Relaxed structures from a DFT study of the asymmetric 43.2° grain boundary (5 -8 4)/(-10 -2 1) (Σ35) in fluorite PtAl2

They can include metastable forms and reference structures, such as a clean host or a free molecule. Learned potentials proposed many of the starting structures, and made any amorphous part.

A form of the boundary (222 Al and 111 Pt atoms), relaxed in r2SCAN:
333
Lattice="13.2052 0 0.0031 6.6026 13.5313 0.0087 -5.4158 -4.9905 31.7307" pbc="T T T"
Al 6.608 6.772 0.003
Pt 11.24 8.381 0.129
Al 9.261 10.005 0.249
Al 15.835 9.998 0.271
Pt 13.874 11.623 0.398
Al 11.867 13.189 0.584
Al 18.513 13.229 0.568
Pt 9.916 1.275 0.766
Al 1.334 2.897 0.891
Al 7.928 2.88 0.898
Pt 12.539 4.496 0.992
Al 10.566 6.117 1.143
Al 3.946 6.104 1.155
Pt 15.173 7.735 1.284
Al 6.561 9.333 1.431
Al 13.211 9.377 1.412
Pt 17.809 10.974 1.557
Al 9.242 12.59 1.7
Al 15.824 12.571 1.78
Pt 0.68 0.663 1.931
Al 5.341 2.273 2.066
Al 11.887 2.261 2.087
Pt 3.333 3.84 2.185
Al 14.546 5.44 2.27
Al 7.927 5.461 2.328
Pt 5.931 7.058 2.439
Al 10.539 8.668 2.562
Al 17.164 8.706 2.555
Pt 8.547 10.287 2.665
Al 6.586 11.92 2.854
Al 13.247 11.949 2.88
Pt 4.638 0.046 3.04
Al 9.298 1.614 3.24
Al 2.631 1.639 3.294
Pt 7.331 3.215 3.371
Al 11.874 4.841 3.434
Al 5.319 4.793 3.496
Pt 9.888 6.452 3.587
Al 14.516 8.069 3.709
Al 7.881 8.055 3.781
Al 10.612 11.245 3.756
Pt 12.544 9.639 3.855
Al 17.137 11.271 4.019
Pt 8.578 -0.627 4.262
Al 13.237 1.002 4.392
Al 6.614 0.985 4.464
Pt 11.263 2.607 4.574
Al 2.747 4.14 4.667
Al 9.301 4.206 4.714
Pt 13.892 5.794 4.678
Al 5.298 7.41 4.832
Al 11.876 7.378 4.886
Pt 16.501 9.005 4.983
Al 7.793 10.553 5.089
Al 14.487 10.643 5.182
Pt 5.903 12.269 5.289
Al 3.981 0.456 5.48
Al 10.509 0.385 5.566
Al 13.251 3.589 5.684
Al 6.741 3.515 5.826
Al 2.722 6.67 5.802
Pt 1.994 2.005 5.883
Pt 4.757 5.117 5.945
Al 9.278 6.841 5.948
Pt 9.975 11.491 6.101
Pt 7.098 8.407 6.305
Al 11.89 9.792 6.314
Al 1.437 -0.488 6.409
Al 5.124 10.1 6.443
Al 8.089 -0.414 6.834
Pt 6.016 1.339 6.891
Al 6.893 6.016 7.006
Al 13.414 6.355 7.046
Al 10.717 2.786 7.101
Al 5.429 -1.068 7.205
Pt 8.933 4.597 7.203
Al 4.004 2.941 7.275
Al 15.644 9.244 7.315
Al 9.165 9.348 7.253
Pt 11.231 7.616 7.436
Pt 4.445 7.66 7.461
Al 11.882 -0.763 7.631
Pt 13.731 10.773 7.691
Al 0.857 1.518 8.06
Pt 9.874 0.734 8.189
Al 7.997 2.414 8.167
Al 14.297 4.169 8.267
Al 11.315 5.057 8.437
Al 4.928 5.344 8.534
Pt 16.626 11.323 8.494
Al 9.73 11.767 8.514
Al 2.441 6.613 8.792
Al 9.135 6.68 8.765
Pt 0.814 -0.828 8.909
Al 13.253 8.364 8.927
Al 6.536 7.957 8.964
Pt 4.554 0.327 9.141
Pt 12.373 2.887 9.294
Pt 5.817 2.855 9.444
Al 4.027 9.091 9.523
Al 10.564 9.152 9.496
Pt 3.11 4.202 9.687
Pt 7.161 5.546 9.752
Al 7.893 10.318 9.781
Al 12.119 11.612 9.925
Al 14.747 10.477 9.956
Al 5.357 11.648 10.102
Al 9.248 -0.547 10.289
Pt 11.184 6.873 10.282
Al 2.657 -0.398 10.609
Al -0.107 0.773 10.644
Al 10.425 1.96 10.62
Al 6.465 0.705 10.652
Pt 15.101 8.15 10.724
Al 3.767 2.094 10.918
Al 1.137 3.286 11.047
Pt 5.98 9.369 11.024
Al 7.789 3.421 11.057
Al 11.792 4.557 11.25
Al 5.176 4.634 11.29
Pt 9.982 10.772 11.252
Al 9.193 5.867 11.532
Pt 7.285 -1.414 11.623
Al 2.565 5.838 11.602
Al 6.587 7.034 11.797
Pt 11.168 -0.232 11.905
Al 13.106 7.169 11.922
Al 10.529 8.427 12.237
Pt 1.847 1.143 12.289
Al 3.917 8.45 12.273
Pt 5.845 2.404 12.421
Pt 9.796 3.566 12.522
Al 7.97 9.781 12.578
Al 14.463 9.772 12.625
Pt 13.76 4.913 12.903
Al 5.243 11 12.866
Al 11.889 11.098 12.886
Al 2.616 -1.198 13.216
Al 9.221 -1.191 13.229
Pt 4.58 6.166 13.19
Pt 8.514 7.44 13.444
Al -0.084 0.089 13.51
Al 6.535 0.153 13.501
Al 10.474 1.407 13.715
Al 3.904 1.418 13.782
Pt 12.467 8.769 13.852
Al 7.857 2.682 13.978
Al 1.225 2.758 14.102
Al 11.756 3.94 14.167
Pt 16.461 10.056 14.17
Al 5.213 3.968 14.313
Pt 0.619 -2.163 14.445
Al 2.568 5.241 14.504
Al 9.17 5.19 14.46
Pt 4.579 -0.838 14.78
Al 6.56 6.506 14.799
Al 13.148 6.504 14.812
Pt 8.519 0.458 15.062
Al 3.914 7.769 15.089
Al 10.463 7.766 15.084
Pt 12.45 1.742 15.329
Al 7.858 9.056 15.362
Al 14.464 9.081 15.425
Pt 3.251 3.042 15.648
Al 5.242 10.392 15.722
Al 11.811 10.399 15.7
Pt 7.2 4.279 15.867
Al 2.588 -1.842 16.034
Al 9.157 -1.835 16.012
Pt 11.148 5.515 16.087
Al -0.064 -0.523 16.31
Al 6.541 -0.498 16.372
Pt 1.949 6.815 16.405
Al 10.485 0.789 16.645
Al 3.936 0.792 16.65
Pt 5.88 8.1 16.673
Al 1.251 2.053 16.923
Al 7.839 2.052 16.936
Pt 9.82 9.396 16.955
Al 11.832 3.316 17.23
Al 5.229 3.368 17.274
Pt 13.78 10.721 17.289
Al 9.186 4.59 17.421
Pt -2.061 -1.499 17.564
Al 2.643 4.618 17.568
Al 13.175 5.799 17.633
Al 6.542 5.876 17.757
Pt 1.933 -0.211 17.883
Al 10.496 7.14 17.953
Al 3.926 7.15 18.019
Al 7.864 8.404 18.233
Al 14.484 8.469 18.225
Pt 5.885 1.117 18.29
Pt 9.819 2.391 18.545
Al 5.178 9.748 18.506
Al 11.783 9.755 18.519
Al 2.51 -2.54 18.849
Pt 0.639 3.645 18.832
Al 9.157 -2.442 18.868
Al -0.064 -1.215 19.11
Al 6.43 -1.223 19.156
Pt 4.604 4.992 19.212
Pt 8.554 6.153 19.313
Pt 12.553 7.414 19.445
Al 3.87 0.131 19.498
Al 10.482 0.108 19.461
Al 1.293 1.389 19.813
Pt 3.231 8.789 19.83
Al 7.812 1.523 19.937
Al 11.835 2.72 20.133
Pt 7.114 9.972 20.112
Al 5.207 2.69 20.202
Al 9.223 3.924 20.445
Pt 4.417 -2.214 20.483
Al 2.607 4.001 20.485
Pt 8.419 -0.811 20.711
Al 6.61 5.136 20.678
Al 13.262 5.272 20.688
Al 10.632 6.463 20.816
Pt -0.702 0.408 21.01
Al 3.974 6.598 21.114
Al 14.506 7.785 21.091
Al 7.934 7.853 21.082
Al 11.742 8.955 21.125
Al 5.151 9.105 21.445
Pt 3.215 1.685 21.453
Al 9.042 -3.09 21.633
Al 2.28 -3.054 21.809
Al -0.348 -1.92 21.778
Al 6.507 -1.761 21.953
Pt 7.238 3.011 21.983
Pt 11.289 4.356 22.047
Al 3.835 -0.594 22.239
Al 10.372 -0.533 22.211
Pt 8.582 5.703 22.291
Pt 2.026 5.67 22.441
Pt 9.846 8.231 22.594
Al 1.147 0.193 22.808
Al 7.864 0.6 22.771
Pt 13.585 9.385 22.826
Al 11.958 1.945 22.942
Al 5.264 1.878 22.97
Al 4.669 -3.209 23.221
Pt -2.227 -2.766 23.241
Al 9.472 3.213 23.2
Al 3.085 3.501 23.298
Al 0.102 4.388 23.467
Pt 4.525 7.824 23.546
Al 6.402 6.144 23.568
Al 13.543 7.04 23.674
Pt 0.668 -2.215 24.044
Al 2.517 9.32 24.103
Pt 3.169 0.941 24.298
Pt 9.954 0.897 24.274
Al -1.245 -0.686 24.42
Al 5.234 -0.79 24.481
Pt 5.467 3.961 24.532
Al 10.395 5.617 24.46
Al 8.97 9.625 24.53
Al 3.682 5.772 24.634
Al 0.985 2.203 24.689
Al 7.506 2.541 24.729
Pt 8.383 7.218 24.843
Al 6.311 8.971 24.9
Al 9.276 -1.543 25.291
Al 12.962 9.046 25.325
Al 2.509 -1.234 25.421
Pt 7.301 0.151 25.43
Pt 4.425 -2.933 25.634
Al 5.121 1.717 25.787
Pt 9.643 3.441 25.789
Al 11.677 1.887 25.933
Al 7.659 5.043 25.908
Pt 12.406 6.553 25.852
Al 1.148 4.968 26.05
Al 3.89 8.172 26.169
Al 10.418 8.102 26.254
Pt 8.496 -3.711 26.446
Al -0.087 -2.086 26.552
Al 6.606 -1.996 26.646
Pt -2.102 -0.448 26.752
Al 2.524 1.18 26.849
Al 9.101 1.147 26.903
Al 5.099 4.351 27.02
Pt 0.508 2.763 27.057
Al 11.652 4.418 27.068
Pt 3.137 5.95 27.161
Al 1.162 7.555 27.343
Al 7.785 7.572 27.271
Pt 5.821 9.185 27.472
Al -2.738 -2.713 27.715
Pt 1.855 -1.081 27.88
Al 3.788 -2.687 27.979
Al -0.117 0.488 28.026
Al 6.518 0.503 27.954
Pt 4.511 2.105 28.147
Al 9.08 3.764 28.239
Al 2.525 3.716 28.301
Pt 7.068 5.343 28.364
Al 11.768 6.919 28.44
Al 5.102 6.944 28.494
Pt 9.761 8.511 28.694
Al 1.153 -3.391 28.855
Al 7.813 -3.363 28.88
Pt 5.852 -1.729 29.07
Al -2.765 -0.149 29.18
Al 3.86 -0.111 29.173
Pt 8.469 1.499 29.296
Al 6.473 3.096 29.407
Al -0.147 3.117 29.464
Pt 11.066 4.718 29.55
Al 2.512 6.297 29.647
Al 9.058 6.285 29.669
Pt 13.719 7.895 29.804
Al -1.425 -4.014 29.954
Al 5.157 -4.032 30.035
Pt -3.41 -2.417 30.178
Al 1.189 -0.819 30.323
Al 7.838 -0.775 30.304
Pt -0.774 0.822 30.451
Al 3.834 2.441 30.591
Al 10.453 2.453 30.58
Pt 1.86 4.062 30.743
Al 6.471 5.677 30.837
Al 13.066 5.661 30.843
Pt 4.483 7.283 30.969
Al -4.114 -4.671 31.166
Al 2.533 -4.632 31.15
Pt 0.526 -3.066 31.337
Al -1.436 -1.441 31.464
Al 5.139 -1.448 31.485
Pt 3.16 0.176 31.606
Al 7.791 1.785 31.732

A form of the boundary (222 Al and 111 Pt atoms), relaxed in r2SCAN:
333
Lattice="13.2052 0 0.0077 6.6026 13.5313 0.0094 -5.4284 -4.9876 31.7283" pbc="T T T"
Al 6.627 6.785 0.008
Pt 11.24 8.381 0.128
Al 9.261 10.005 0.249
Al 15.835 9.998 0.271
Pt 13.874 11.623 0.398
Al 11.867 13.189 0.585
Al 18.513 13.229 0.568
Pt 9.916 1.275 0.766
Al 1.334 2.897 0.891
Al 7.928 2.88 0.898
Pt 12.539 4.496 0.992
Al 10.566 6.117 1.144
Al 3.946 6.104 1.155
Pt 15.173 7.736 1.284
Al 6.561 9.333 1.43
Al 13.21 9.376 1.412
Pt 17.81 10.974 1.557
Al 9.241 12.59 1.699
Al 15.824 12.571 1.78
Pt 0.68 0.663 1.931
Al 5.341 2.273 2.066
Al 11.887 2.261 2.087
Pt 3.333 3.84 2.185
Al 14.546 5.441 2.27
Al 7.927 5.461 2.328
Pt 5.93 7.058 2.439
Al 10.539 8.668 2.561
Al 17.164 8.707 2.555
Pt 8.547 10.286 2.665
Al 6.586 11.92 2.854
Al 13.246 11.949 2.88
Pt 4.638 0.046 3.04
Al 9.297 1.614 3.241
Al 2.63 1.638 3.295
Pt 7.331 3.215 3.371
Al 11.874 4.841 3.434
Al 5.318 4.794 3.496
Pt 9.889 6.452 3.587
Al 14.515 8.069 3.708
Al 7.881 8.055 3.781
Al 10.612 11.245 3.753
Pt 12.543 9.639 3.855
Al 17.137 11.271 4.019
Pt 8.578 -0.628 4.262
Al 13.237 1.002 4.391
Al 6.614 0.985 4.463
Pt 11.262 2.607 4.573
Al 2.747 4.14 4.667
Al 9.3 4.206 4.715
Pt 13.892 5.794 4.678
Al 5.297 7.41 4.831
Al 11.876 7.378 4.885
Pt 16.501 9.006 4.983
Al 7.793 10.553 5.088
Al 14.487 10.643 5.182
Pt 5.904 12.268 5.29
Al 3.981 0.458 5.481
Al 10.509 0.385 5.564
Al 13.251 3.59 5.683
Al 6.739 3.515 5.826
Al 2.722 6.67 5.798
Pt 1.992 2.005 5.884
Pt 4.756 5.117 5.946
Al 9.279 6.84 5.948
Pt 9.976 11.49 6.099
Pt 7.098 8.406 6.304
Al 11.891 9.791 6.314
Al 1.438 -0.489 6.408
Al 5.124 10.099 6.442
Al 8.088 -0.414 6.833
Pt 6.016 1.34 6.891
Al 6.893 6.015 7.004
Al 13.414 6.354 7.046
Al 10.715 2.786 7.1
Al 5.43 -1.068 7.204
Pt 8.932 4.598 7.204
Al 4.002 2.941 7.277
Al 15.642 9.241 7.315
Al 9.166 9.347 7.252
Pt 11.23 7.616 7.436
Pt 4.445 7.661 7.46
Al 11.88 -0.766 7.63
Pt 13.731 10.773 7.69
Al 0.85 1.515 8.057
Pt 9.873 0.733 8.186
Al 7.996 2.415 8.168
Al 14.299 4.168 8.265
Al 11.313 5.058 8.438
Al 4.928 5.345 8.534
Pt 16.624 11.323 8.493
Al 9.728 11.766 8.511
Al 2.441 6.613 8.793
Al 9.134 6.681 8.765
Pt 0.813 -0.83 8.907
Al 13.251 8.364 8.928
Al 6.534 7.955 8.965
Pt 4.551 0.327 9.138
Pt 12.374 2.888 9.292
Pt 5.813 2.855 9.442
Al 4.027 9.091 9.524
Al 10.563 9.153 9.495
Pt 3.11 4.204 9.688
Pt 7.162 5.544 9.751
Al 7.893 10.316 9.78
Al 12.117 11.613 9.925
Al 14.745 10.477 9.956
Al 5.356 11.646 10.102
Al 9.247 -0.547 10.288
Pt 11.182 6.874 10.282
Al 2.654 -0.399 10.607
Al -0.108 0.772 10.642
Al 10.425 1.96 10.619
Al 6.462 0.704 10.65
Pt 15.1 8.151 10.725
Al 3.766 2.095 10.917
Al 1.137 3.286 11.045
Pt 5.98 9.368 11.024
Al 7.788 3.419 11.056
Al 11.791 4.557 11.25
Al 5.176 4.634 11.29
Pt 9.981 10.771 11.254
Al 9.192 5.866 11.533
Pt 7.284 -1.414 11.622
Al 2.564 5.838 11.601
Al 6.587 7.033 11.797
Pt 11.167 -0.232 11.903
Al 13.106 7.169 11.921
Al 10.529 8.426 12.237
Pt 1.845 1.142 12.287
Al 3.917 8.449 12.274
Pt 5.844 2.404 12.42
Pt 9.795 3.565 12.522
Al 7.969 9.78 12.578
Al 14.462 9.773 12.625
Pt 13.759 4.912 12.903
Al 5.242 11 12.866
Al 11.889 11.098 12.886
Al 2.615 -1.197 13.216
Al 9.22 -1.191 13.228
Pt 4.579 6.166 13.19
Pt 8.514 7.44 13.444
Al -0.085 0.088 13.508
Al 6.534 0.153 13.5
Al 10.473 1.406 13.715
Al 3.902 1.417 13.781
Pt 12.466 8.769 13.852
Al 7.856 2.682 13.977
Al 1.225 2.757 14.1
Al 11.756 3.939 14.167
Pt 16.46 10.056 14.17
Al 5.213 3.967 14.312
Pt 0.618 -2.164 14.445
Al 2.567 5.241 14.504
Al 9.169 5.189 14.46
Pt 4.578 -0.839 14.779
Al 6.56 6.505 14.798
Al 13.147 6.504 14.812
Pt 8.518 0.457 15.061
Al 3.913 7.769 15.089
Al 10.463 7.765 15.084
Pt 12.45 1.742 15.328
Al 7.858 9.055 15.362
Al 14.463 9.08 15.425
Pt 3.25 3.042 15.647
Al 5.242 10.392 15.722
Al 11.811 10.399 15.7
Pt 7.199 4.278 15.867
Al 2.587 -1.843 16.033
Al 9.156 -1.835 16.012
Pt 11.148 5.515 16.086
Al -0.065 -0.524 16.309
Al 6.54 -0.498 16.372
Pt 1.948 6.815 16.405
Al 3.935 0.791 16.65
Al 10.485 0.788 16.644
Pt 5.88 8.099 16.672
Al 1.251 2.053 16.922
Al 7.838 2.052 16.935
Pt 9.819 9.395 16.954
Al 11.831 3.316 17.229
Al 5.228 3.368 17.274
Pt 13.779 10.721 17.289
Al 9.185 4.59 17.421
Pt -2.062 -1.5 17.564
Al 2.642 4.618 17.567
Al 13.173 5.799 17.633
Al 6.542 5.875 17.757
Pt 1.932 -0.212 17.882
Al 10.495 7.139 17.953
Al 3.925 7.15 18.019
Al 7.864 8.404 18.233
Al 14.483 8.469 18.225
Pt 5.884 1.117 18.29
Pt 9.819 2.391 18.543
Al 5.177 9.747 18.506
Al 11.783 9.754 18.518
Al 2.509 -2.542 18.848
Pt 0.639 3.644 18.831
Al 9.156 -2.443 18.868
Al -0.064 -1.216 19.108
Al 6.429 -1.223 19.155
Pt 4.603 4.992 19.212
Pt 8.553 6.153 19.313
Pt 12.552 7.414 19.447
Al 3.869 0.13 19.496
Al 10.481 0.107 19.46
Al 1.292 1.388 19.812
Pt 3.231 8.788 19.83
Al 7.811 1.523 19.937
Al 11.834 2.718 20.132
Pt 7.114 9.971 20.112
Al 5.206 2.69 20.201
Al 9.222 3.923 20.444
Pt 4.417 -2.214 20.48
Al 2.606 4 20.484
Pt 8.418 -0.811 20.71
Al 6.61 5.137 20.677
Al 13.261 5.271 20.688
Al 10.632 6.462 20.816
Pt -0.702 0.406 21.009
Al 3.973 6.597 21.115
Al 14.506 7.784 21.092
Al 7.936 7.853 21.083
Al 11.744 8.956 21.126
Al 5.151 9.104 21.445
Pt 3.216 1.683 21.451
Al 9.042 -3.09 21.632
Al 2.281 -3.056 21.809
Al -0.348 -1.921 21.777
Al 6.505 -1.76 21.953
Pt 7.236 3.013 21.982
Pt 11.288 4.352 22.045
Al 3.835 -0.596 22.238
Al 10.371 -0.534 22.21
Pt 8.585 5.702 22.291
Pt 2.024 5.668 22.442
Pt 9.847 8.23 22.595
Al 1.147 0.193 22.806
Al 7.864 0.602 22.769
Pt 13.585 9.387 22.827
Al 11.957 1.944 22.94
Al 5.264 1.876 22.968
Al 4.67 -3.209 23.222
Pt -2.226 -2.766 23.24
Al 9.47 3.212 23.2
Al 3.085 3.499 23.295
Al 0.099 4.389 23.468
Pt 4.525 7.824 23.547
Al 6.402 6.142 23.566
Al 13.548 7.042 23.676
Pt 0.667 -2.216 24.043
Al 2.518 9.322 24.103
Pt 3.168 0.941 24.297
Pt 9.952 0.896 24.273
Al -1.244 -0.685 24.419
Al 5.232 -0.791 24.482
Pt 5.466 3.959 24.53
Al 10.396 5.616 24.456
Al 8.968 9.625 24.529
Al 3.683 5.77 24.633
Al 0.984 2.203 24.687
Al 7.505 2.541 24.729
Pt 8.382 7.217 24.843
Al 6.309 8.971 24.9
Al 9.274 -1.542 25.292
Al 12.96 9.046 25.326
Al 2.507 -1.234 25.42
Pt 7.3 0.15 25.429
Pt 4.422 -2.934 25.635
Al 5.119 1.717 25.786
Pt 9.642 3.439 25.788
Pt 12.406 6.552 25.85
Al 11.676 1.886 25.936
Al 7.659 5.042 25.908
Al 1.147 4.967 26.05
Al 3.889 8.172 26.169
Al 10.417 8.099 26.252
Pt 8.494 -3.711 26.444
Al -0.089 -2.087 26.551
Al 6.605 -1.996 26.645
Pt -2.103 -0.449 26.751
Al 2.522 1.179 26.848
Al 9.101 1.147 26.902
Al 5.098 4.351 27.018
Pt 0.506 2.762 27.056
Al 11.651 4.417 27.066
Pt 3.136 5.949 27.16
Al 1.161 7.555 27.342
Al 7.784 7.572 27.27
Pt 5.82 9.184 27.472
Al -2.739 -2.714 27.714
Pt 1.855 -1.083 27.879
Al 3.786 -2.688 27.98
Al -0.117 0.488 28.025
Al 6.517 0.502 27.953
Pt 4.509 2.104 28.146
Al 9.079 3.763 28.237
Al 2.524 3.716 28.3
Pt 7.067 5.342 28.363
Al 11.768 6.918 28.439
Al 5.101 6.943 28.493
Pt 9.76 8.51 28.693
Al 1.152 -3.392 28.854
Al 7.811 -3.363 28.879
Pt 5.851 -1.73 29.069
Al -2.766 -0.15 29.179
Al 3.859 -0.111 29.172
Pt 8.467 1.498 29.295
Al 6.471 3.095 29.405
Al -0.148 3.116 29.463
Pt 11.065 4.717 29.548
Al 2.511 6.296 29.646
Al 9.057 6.284 29.668
Pt 13.718 7.894 29.803
Al -1.426 -4.015 29.954
Al 5.157 -4.033 30.034
Pt -3.412 -2.417 30.176
Al 1.188 -0.82 30.322
Al 7.836 -0.776 30.303
Pt -0.775 0.821 30.45
Al 3.832 2.44 30.59
Al 10.452 2.452 30.579
Pt 1.859 4.061 30.741
Al -0.141 5.66 30.834
Al 6.47 5.677 30.836
Pt 4.482 7.282 30.967
Al 2.531 -4.633 31.149
Al -4.115 -4.672 31.165
Pt 0.524 -3.067 31.336
Al -1.437 -1.442 31.463
Al 5.137 -1.448 31.484
Pt 3.158 0.175 31.605
Al 7.771 1.771 31.725
